Crystal record: Rb5KMo2Se8 (P-42m)

This crystal was derived from K3MoS4 (I-43m; itself a constructed crystal) by replacing S by Se, then replacing 83.3% of the K by Rb in an ordered pattern.

How was it computed?
The geometry is from r2SCAN (VASP, 450 eV cutoff) under symmetry constraints. Values from PBEsol (VASP) follow a separate relaxation.

Computing times, on virtual CPUs of a shared Intel Xeon server
Method | k-points | One run
r2SCAN (VASP) | 4×4×4 | not given
r2SCAN (GPAW) | 4×4×4 | 34 min on 8 CPUs
PBEsol (VASP) | 4×4×4 | not given
One run is the wall time to compute the 16-atom cell from scratch, at fixed geometry with those k-points, plus any analysis of its bands, orbitals and charges, which differs between methods.

A machine-learned potential finds that this structure, once disturbed, distorts and gains at least 12 meV per atom. Bulk Rb5KMo2Se8 was computed with parallel spins. At its relaxed geometry under PBEsol, one antiparallel start ends about 20 meV per magnetic atom higher, and no other order was tried. That test may not hold for r2SCAN, which finds much larger moments.

Where are the atoms?
The crystal is tetragonal (P-42m). Its primitive cell in fractional coordinates:
a, b, c = 8.289, 8.146, 8.289 Å; α, β, γ = 90°, 90°, 90°
Se 0.166 0.8336 0.834
Se 0.6645 0.3285 0.3355
Se 0.834 0.1664 0.834
Se 0.3355 0.6715 0.3355
Se 0.3355 0.3285 0.6645
Se 0.834 0.8336 0.166
Se 0.166 0.1664 0.166
Se 0.6645 0.6715 0.6645
Rb 0 0 0.5
Rb 0.5 0.5 0
Rb 0.5 0 0
Rb 0 0.5 0.5
Rb 0 0.5 0
K 0.5 0 0.5
Mo 0 0 0
Mo 0.5 0.5 0.5

What does the calculation predict?
Method | Formation energy (eV/atom) | Spin moment per atom (μB) | Volume per atom (Å³)
r2SCAN | −1.051 | 0.12 | 34.98
PBEsol | −0.813 | 0.11 | 33.53

It has no band gap in r2SCAN. The hybrid HSE06 in the program VASP has no result, as it failed a test of convergence. PBEsol+DMFT in the program w2dynamics has no result, as it moved more charge than its fixed density allows.

What is known of its stability?
At 0 K, the machine-learned potential MACE-MPA-0 finds it unstable, with imaginary vibration at the zone centre (down to 25i cm⁻¹).